Relaxed structures from a DFT study of the aqueous equilibrium [Ce(C2H3O2)(H2O)7]²⁺ ⇌ [Ce(C2H3O2)(OH)(H2O)5]⁺ + H2O + H⁺; ligand, in any protonation state: acetate

They can include metastable forms and fragments. Learned potentials proposed many of the starting structures.

A dissolved species with 12 outer waters (2 C, 1 Ce, 43 H and 22 O atoms, charge +2, doublet), relaxed in B3LYP-D4 in a continuum of water:
68
pbc="F F F"
Ce -0.312 -0.123 -0.286
O -2.095 -1.48 -1.256
C -2.276 -2.715 -1.514
C -3.62 -3.109 -2.081
O -1.389 -3.595 -1.319
H -3.769 -2.592 -3.043
H -4.417 -2.767 -1.403
H -3.697 -4.193 -2.231
O -0.138 1.082 -2.583
O 0.768 -1.947 -1.875
O -2.553 1.308 -0.624
O 0.232 2.362 0.451
O -1.701 -0.03 1.922
O 1.47 -0.112 1.676
O -0.196 -2.48 0.916
O 2.359 0.393 -0.81
H 0.258 0.498 -3.281
H -1.013 1.373 -2.943
H 1.67 -2.219 -1.579
H 0.167 -2.717 -1.755
H -2.53 2.168 -0.145
H -3.283 0.797 -0.201
H 0.865 2.742 -0.198
H 0.653 2.388 1.344
H -1.522 -0.747 2.577
H -1.746 0.812 2.438
H 1.358 0.547 2.399
H 1.838 -0.946 2.021
H 0.752 -2.717 1.075
H -0.538 -3.083 0.218
H 2.421 1.3 -1.174
H 2.475 0.477 0.157
O 0.88 -0.756 -4.308
H 0.912 -1.331 -3.504
H 1.805 -0.62 -4.564
O -2.688 1.745 -3.291
H -2.823 1.643 -2.316
H -2.856 2.681 -3.477
O -2.118 3.591 0.858
H -1.178 3.35 0.658
H -2.234 4.515 0.588
O 5.341 -3.127 -2.616
H 5.096 -3.136 -3.555
H 6.164 -2.615 -2.584
O 0.939 2.12 3.084
H 0.009 2.261 3.366
H 1.503 2.724 3.621
O -1.812 2.351 3.273
H -2.069 2.952 2.535
H -2.465 2.48 3.977
O 2.434 -2.741 1.502
H 2.901 -2.641 0.636
H 2.822 -3.514 1.937
O 1.725 2.901 -1.788
H 1.025 2.41 -2.282
H 1.997 3.649 -2.339
O 2.525 3.815 4.575
H 2.912 4.532 4.048
H 3.287 3.376 4.985
O -4.245 -0.263 0.891
H -4.874 0.223 1.445
H -3.404 -0.276 1.407
O -1.276 -2.294 3.401
H -0.546 -2.275 4.038
H -0.862 -2.554 2.543
O 3.329 -2.177 -0.999
H 4.065 -2.478 -1.584
H 3.288 -1.199 -1.057

A dissolved species with 12 outer waters (2 C, 1 Ce, 43 H and 22 O atoms, charge +2, doublet), relaxed in B3LYP-D4 in a continuum of water:
68
pbc="F F F"
Ce 0.152 -0.299 0.136
O -1.846 -1.849 -0.183
C -2.031 -3.111 -0.077
C -3.447 -3.62 -0.223
O -1.092 -3.922 0.141
H -3.833 -3.341 -1.217
H -4.091 -3.131 0.524
H -3.497 -4.708 -0.101
O -0.086 -0.332 -2.391
O 1.049 -2.637 -0.851
O -1.713 1.408 -0.758
O 0.985 2.198 -0.058
O -1.384 0.335 2.076
O 1.761 0.333 2.167
O 0.182 -2.183 1.994
O 2.719 -0.258 -0.673
H 0.369 -0.978 -2.973
H -0.393 0.419 -2.94
H 1.89 -2.873 -0.404
H 0.351 -3.248 -0.501
H -1.942 2.169 -0.176
H -2.556 0.897 -0.822
H 0.947 2.668 -0.931
H 1.925 2.26 0.218
H -0.968 0.872 2.786
H -2.319 0.629 2.004
H 1.275 0.82 2.874
H 2.154 -0.469 2.578
H 1.072 -2.36 2.37
H -0.112 -3.002 1.552
H 2.915 -0.255 -1.646
H 3.21 0.499 -0.294
O 0.152 1.881 3.733
H 0.109 2.143 4.664
H 0.05 2.707 3.183
O 1.398 -2.366 -3.498
H 1.116 -3.089 -4.078
H 1.29 -2.678 -2.564
O 0.959 3.566 -2.417
H 1.765 3.371 -2.919
H 0.233 3.105 -2.901
O -1.125 2.06 -3.306
H -1.872 2.255 -3.89
H -1.496 1.948 -2.394
O -4.021 1.125 1.746
H -4.721 0.904 2.377
H -4.196 0.603 0.926
O 2.777 -2.127 2.867
H 3.277 -2.482 3.617
H 3.252 -2.395 2.042
O -0.155 3.82 1.904
H 0.281 3.3 1.189
H -1.107 3.762 1.667
O 3.315 -0.42 -3.318
H 2.681 -1.137 -3.55
H 3.026 0.348 -3.834
O -2.714 3.378 0.956
H -3.323 2.699 1.332
H -3.279 4.06 0.563
O -3.891 -0.215 -0.601
H -3.214 -0.937 -0.472
H -4.493 -0.51 -1.299
O 3.578 -2.611 0.34
H 3.45 -1.707 -0.048
H 4.398 -2.961 -0.037
O 3.553 1.873 0.894
H 3.079 1.372 1.601
H 4.222 2.425 1.324

A dissolved species with 12 outer waters (2 C, 1 Ce, 41 H and 21 O atoms, charge +2, doublet), relaxed in B3LYP-D4 in a continuum of water:
65
pbc="F F F"
Ce -0.162 -0.1 -0.793
O 1.199 0.429 -2.927
C 2.301 -0.004 -2.482
C 3.541 0.019 -3.334
O 2.354 -0.494 -1.307
H 3.676 -0.985 -3.768
H 3.448 0.746 -4.151
H 4.426 0.24 -2.721
O 0.397 2.451 -0.621
O 1.403 0.488 1.304
O -0.335 -1.933 1.177
O -1.654 1.046 -2.595
O 0.223 -2.414 -1.856
O -2.375 -1.362 -1.274
O -1.928 0.959 0.814
H 1.329 2.666 -0.907
H 0.351 2.721 0.31
H 0.836 0.883 2.009
H 1.719 -0.37 1.654
H 0.599 -2.189 1.316
H -0.623 -1.571 2.048
H -1.582 2.027 -2.558
H -2.613 0.877 -2.474
H 0.881 -2.987 -1.381
H -0.599 -2.926 -1.895
H -2.603 -2.081 -0.644
H -3.173 -0.798 -1.361
H -1.451 1.307 1.603
H -2.556 0.288 1.174
O -3.62 2.785 -0.326
H -4.16 3.251 0.33
H -3.004 2.206 0.189
O 4.439 -0.972 0.299
H 4.51 -0.072 0.676
H 3.765 -0.841 -0.418
O -1.595 3.781 -2.027
H -0.824 3.489 -1.492
H -2.361 3.618 -1.435
O -3.572 -0.928 1.976
H -3.474 -1.813 1.555
H -4.518 -0.8 2.139
O 2.942 2.961 -1.31
H 3.382 2.603 -0.5
H 3.157 3.905 -1.323
O 3.828 1.728 0.975
H 4.071 2.276 1.736
H 2.933 1.358 1.182
O -4.288 0.565 -1.78
H -4.279 1.406 -1.265
H -5.062 0.597 -2.362
O -1.374 -0.971 3.58
H -1.395 -1.543 4.361
H -2.289 -0.97 3.208
O -0.425 1.489 3.048
H -0.753 0.672 3.497
H -0.382 2.19 3.715
O 2.075 -3.874 -0.524
H 2.229 -3.388 0.318
H 1.77 -4.755 -0.257
O 2.458 -2.165 1.676
H 3.277 -1.766 1.269
H 2.73 -2.537 2.528
O -2.677 -3.208 0.726
H -2.816 -4.167 0.741
H -1.729 -3.044 0.94

A dissolved species with 12 outer waters (2 C, 1 Ce, 41 H and 21 O atoms, charge +2, doublet), relaxed in B3LYP-D4 in a continuum of water:
65
pbc="F F F"
Ce 0.12 0.278 -0.124
O 2.041 1.295 -1.547
C 2.888 0.348 -1.427
C 4.214 0.449 -2.125
O 2.586 -0.668 -0.737
H 4.044 0.31 -3.206
H 4.639 1.453 -1.985
H 4.913 -0.318 -1.77
O -0.122 2.862 0.375
O 1.875 1.115 1.59
O 0.65 -1.831 1.284
O -1.39 1.471 -1.849
O 0.158 -1.05 -2.331
O -2.156 -1.046 -0.244
O -1.224 0.62 2.101
H -0.878 3.204 -0.128
H 0.673 3.335 0.015
H 1.471 1.609 2.337
H 2.422 0.4 1.965
H 1.568 -1.76 1.636
H 0.043 -1.889 2.06
H -0.787 1.913 -2.495
H -1.876 0.789 -2.367
H 0.659 -1.898 -2.334
H -0.713 -1.197 -2.749
H -2.24 -1.928 0.192
H -2.838 -0.466 0.17
H -0.782 1.273 2.692
H -1.32 -0.223 2.597
O -2.519 -0.81 -2.947
H -3.359 -0.979 -3.432
H -2.656 -1.062 -2.007
O 0.246 -4.216 0.068
H 0.659 -4.935 0.569
H 0.476 -3.385 0.559
O 0.23 2.642 3.162
H 0.215 3.283 3.912
H 0.032 3.134 2.342
O 0.223 4.416 5.263
H 0.983 4.297 5.854
H -0.551 4.336 5.842
O 3.276 -1.304 1.812
H 4.013 -1.853 2.119
H 3.382 -1.195 0.842
O 0.551 2.571 -3.471
H 1.235 2.106 -2.94
H 0.584 2.155 -4.346
O 2.212 3.854 -0.601
H 2.139 4.505 -1.315
H 2.337 2.989 -1.053
O -1.416 -1.961 3.066
H -1.87 -2.604 2.473
H -1.39 -2.363 3.947
O 1.898 -3.147 -1.97
H 2.353 -2.438 -1.473
H 1.386 -3.64 -1.292
O -3.681 0.918 0.942
H -4.399 0.69 1.551
H -2.872 0.976 1.503
O -2.279 -3.51 0.971
H -1.478 -3.96 0.612
H -3.025 -4.111 0.825
O -4.819 -1.196 -4.433
H -5.224 -2.074 -4.356
H -5.529 -0.58 -4.192

A dissolved species (2 C, 1 Ce, 16 H and 9 O atoms, charge +1, doublet), relaxed in B3LYP-D4 in a continuum of water:
28
pbc="F F F"
Ce -0.718 0.617 -0.304
O 1.319 -0.902 0.131
C 1.925 -1.197 1.205
C 3.145 -2.088 1.127
O 1.568 -0.75 2.339
H 4.042 -1.446 1.17
H 3.17 -2.655 0.187
H 3.185 -2.77 1.988
O -3.148 -0.362 -0.512
O -0.662 -1.662 -1.703
O 0.801 1.774 1.515
O -1.907 2.446 0.258
O -1.163 -0.644 1.936
O 1.139 1.958 -1.569
O -1.469 1.109 -2.785
H -0.671 -1.562 -2.668
H -1.675 -0.16 2.602
H 1.126 0.978 2
H -3.208 -1.329 -0.458
H -2.756 2.664 -0.153
H -1.627 2.049 -2.964
H 1.452 1.573 -2.403
H 0.24 -1.953 -1.481
H 1.939 2.107 -1.041
H -2.303 0.668 -3.011
H -0.242 -0.705 2.292
H -3.78 -0.033 0.146
H 0.277 2.275 2.158

A dissolved species (2 C, 1 Ce, 14 H and 8 O atoms, charge +1, doublet), relaxed in B3LYP-D4 in a continuum of water:
25
pbc="F F F"
Ce -0.783 0.796 -0.411
O 0.875 -1.073 -0.091
C 1.547 -1.425 0.929
C 2.506 -2.585 0.784
O 1.467 -0.825 2.043
H 2.728 -3.044 1.756
H 3.449 -2.198 0.361
H 2.111 -3.336 0.085
O -2.633 -1.024 -0.628
O 1.097 1.762 1.124
O -1.95 2.562 0.174
O -1.217 -0.163 1.989
O 1.041 1.757 -1.994
O -1.759 0.952 -2.836
H -1.483 0.513 2.632
H 1.332 0.947 1.629
H -2.643 -1.546 -1.446
H -2.272 3.306 0.695
H -2.727 0.996 -2.88
H 1.049 1.414 -2.902
H 1.955 1.668 -1.679
H -1.513 0.232 -3.439
H -0.29 -0.406 2.228
H -2.658 -1.674 0.093
H 0.772 2.394 1.784

A dissolved species (2 C, 1 Ce, 10 H and 6 O atoms, charge +1, doublet), relaxed in B3LYP-D4 in a continuum of water:
19
pbc="F F F"
Ce 0.473 0.572 0.193
O -0.201 -1.854 0.556
C -1.447 -1.624 0.439
C -2.435 -2.757 0.548
O -1.856 -0.443 0.202
H -3.421 -2.391 0.863
H -2.069 -3.53 1.237
H -2.54 -3.214 -0.451
O 2.227 2.267 -0.746
O 0.611 1.351 2.202
O 2.661 -0.729 -0.197
O -0.935 2.29 -1.114
H 0.682 1.777 3.063
H 2.433 2.22 -1.693
H 2.614 -1.645 -0.513
H -0.486 2.848 -1.769
H 2.047 3.205 -0.571
H -1.741 1.971 -1.552
H 3.383 -0.315 -0.695

A dissolved species (2 C, 1 Ce, 12 H and 7 O atoms, charge +1, doublet), relaxed in B3LYP-D4 in a continuum of water:
22
pbc="F F F"
Ce -0.51 0.988 -0.52
O 1.625 -0.182 -0.343
C 2.01 -1.108 0.449
C 3.434 -1.595 0.319
O 1.26 -1.597 1.341
H 3.551 -2.601 0.743
H 4.082 -0.904 0.885
H 3.762 -1.578 -0.729
O -0.164 0.687 2.018
O 0.154 3.006 -1.02
O -1.153 -1.555 -0.097
O -1.659 0.421 -2.743
O -2.788 1.574 0.52
H -1.975 -1.723 0.389
H 0.29 -0.19 2.027
H 0.546 3.87 -1.189
H -3.427 2.041 -0.043
H -2.091 1.133 -3.242
H -2.278 -0.326 -2.765
H -0.425 -1.777 0.528
H -0.963 0.579 2.557
H -3.283 0.838 0.913

A dissolved species (2 C, 1 Ce, 14 H and 8 O atoms, charge +1, doublet), relaxed in B3LYP-D4 in a continuum of water:
25
pbc="F F F"
Ce 0.794 -0.399 -0.345
O -1.807 -0.414 0.165
C -1.782 0.716 0.74
C -3.07 1.378 1.168
O -0.68 1.324 0.931
H -3.318 2.158 0.429
H -3.898 0.658 1.209
H -2.945 1.873 2.142
O 1.59 1.976 -1.159
O -0.398 0.205 -2.587
O 2.335 0.561 1.553
O 2.677 -1.143 -1.227
O 0.675 -1.999 1.712
O -0.15 -2.676 -1.201
H 3.521 -1.445 -1.58
H 1.142 2.695 -0.685
H -1.111 -2.695 -1.336
H -0.049 -2.644 1.665
H 2.821 -0.112 2.056
H -1.363 0.228 -2.488
H -0.153 1.095 -2.888
H 0.23 -2.987 -2.038
H 0.562 -1.554 2.567
H 2.537 2.137 -1.02
H 1.84 1.064 2.219

A dissolved species (2 C, 1 Ce, 12 H and 7 O atoms, charge +1, doublet), relaxed in B3LYP-D4 in a continuum of water:
22
pbc="F F F"
Ce -0.105 0.508 0.552
O 1.814 0.174 -1.079
C 1.069 0.162 -2.111
C 1.689 0.043 -3.479
O -0.191 0.283 -1.988
H 2.019 1.048 -3.792
H 2.574 -0.606 -3.449
H 0.962 -0.327 -4.214
O -0.069 2.687 0.713
O -2.639 0.363 -0.019
O -1.193 0.307 2.92
O -0.507 -2.117 0.598
O 1.864 -0.164 2.1
H -0.102 3.643 0.829
H -1.551 -0.562 3.161
H 2.474 -0.841 1.764
H -2.846 0.016 -0.902
H -1.348 -2.41 0.211
H -1.9 0.939 3.127
H -0.462 -2.555 1.463
H -3.192 -0.148 0.593
H 1.641 -0.444 3.002

A dissolved species (2 C, 1 Ce, 10 H and 6 O atoms, charge +1, doublet), relaxed in B3LYP-D4 in a continuum of water:
19
pbc="F F F"
Ce -0.35 -0.448 -0.602
O -0.585 1.595 0.836
C 0.555 2.083 0.538
C 0.968 3.412 1.112
O 1.323 1.46 -0.26
H 0.632 3.503 2.154
H 0.47 4.205 0.529
H 2.054 3.556 1.042
O -2.241 -2.151 -0.21
O 0.307 -1.623 1.647
O -1.362 0.162 -2.431
O 1.517 -1.913 -1.548
H 2.069 -2.407 -0.92
H -2.793 -2.449 -0.951
H 0.222 -2.587 1.716
H -1.939 0.359 -3.178
H -2.069 -2.943 0.324
H 1.311 -2.538 -2.262
H -0.087 -1.274 2.463

A dissolved species (2 C, 1 Ce, 14 H and 8 O atoms, charge +1, doublet), relaxed in B3LYP-D4 in a continuum of water:
25
pbc="F F F"
Ce 0.832 -0.371 -0.341
O -1.776 -0.588 0.095
C -1.881 0.594 0.544
C -3.229 1.112 0.989
O -0.858 1.343 0.649
H -3.334 0.909 2.068
H -3.3 2.198 0.842
H -4.044 0.598 0.462
O 1.639 1.989 -1.181
O -0.337 0.19 -2.604
O 2.023 0.675 1.744
O 2.832 -1.032 -1.002
O 0.618 -1.979 1.701
O 0.05 -2.657 -1.335
H 3.708 -1.307 -1.293
H 1.184 2.732 -0.753
H 0.592 -3.429 -1.106
H -0.287 -2.298 1.849
H 1.545 1.43 2.123
H -1.299 0.07 -2.569
H -0.204 1.116 -2.863
H -0.858 -2.905 -1.099
H 0.874 -1.546 2.531
H 2.584 2.16 -1.046
H 2.926 0.997 1.595

A dissolved species (2 C, 1 Ce, 16 H and 9 O atoms, charge +1, doublet), relaxed in B3LYP-D4 in a continuum of water:
28
pbc="F F F"
Ce 0.012 -0.49 -0.111
O -2.186 0.857 0.274
C -2.091 0.849 1.54
C -3.186 1.466 2.377
O -1.097 0.301 2.108
H -2.798 1.809 3.345
H -3.672 2.293 1.842
H -3.948 0.691 2.569
O -0.738 0.61 -2.36
O 0.628 -2.055 -2.289
O 1.521 -2.619 0.456
O -1.522 -2.149 -0.013
O 1.808 -0.076 1.816
O 2.38 -0.04 -1.356
O 0.571 2.153 0.112
H -0.097 0.572 -3.087
H -0.984 1.545 -2.285
H 0.017 -1.983 -3.039
H 1.434 -1.586 -2.567
H 2.451 -2.451 0.676
H 1.548 -3.159 -0.351
H -1.268 -3.076 -0.119
H 1.759 0.856 2.081
H 2.728 -0.207 1.538
H 2.454 0.83 -1.78
H 3.176 -0.12 -0.807
H -0.185 2.722 -0.103
H 1.286 2.456 -0.468

A dissolved species (2 C, 1 Ce, 14 H and 8 O atoms, charge +1, doublet), relaxed in B3LYP-D4 in a continuum of water:
25
pbc="F F F"
Ce 0.659 0.077 0.518
O -1.888 -0.196 -0.019
C -1.767 0.074 -1.255
C -2.987 0.098 -2.145
O -0.629 0.349 -1.749
H -2.751 -0.326 -3.132
H -3.283 1.149 -2.297
H -3.827 -0.44 -1.688
O 2.51 -0.013 1.721
O -0.441 1.353 2.538
O 2.383 0.398 -1.422
O 0.638 2.662 0.065
O 0.887 -2.283 -0.566
O -0.257 -1.696 2.218
H 3.208 -0.104 -1.331
H -1.008 -2.22 1.899
H 1.112 3.206 0.714
H 3.327 -0.056 2.228
H 1.139 -3.001 0.036
H -1.237 1.854 2.297
H 1.015 2.908 -0.795
H 2.039 0.166 -2.299
H 0.381 -2.344 2.555
H -0.736 0.724 3.215
H 1.512 -2.338 -1.306
